Relaxed crystal structures

LiBaN (Pnma), relaxed in r2SCAN:
{"group": "Pnma", "cell": {"a": 10.076, "b": 3.8, "c": 5.815}, "sites": [["Li", "4c", 0.0346, 0.25, 0.073], ["Ba", "4c", 0.1582, 0.25, 0.5234], ["N", "4c", 0.4164, 0.25, 0.7155]]}

LiSrN (Pnma), relaxed in r2SCAN:
{"group": "Pnma", "cell": {"a": 9.124, "b": 3.762, "c": 5.779}, "sites": [["Li", "4c", 0.0366, 0.25, 0.0761], ["Sr", "4c", 0.1587, 0.25, 0.5217], ["N", "4c", 0.4155, 0.25, 0.7271]]}
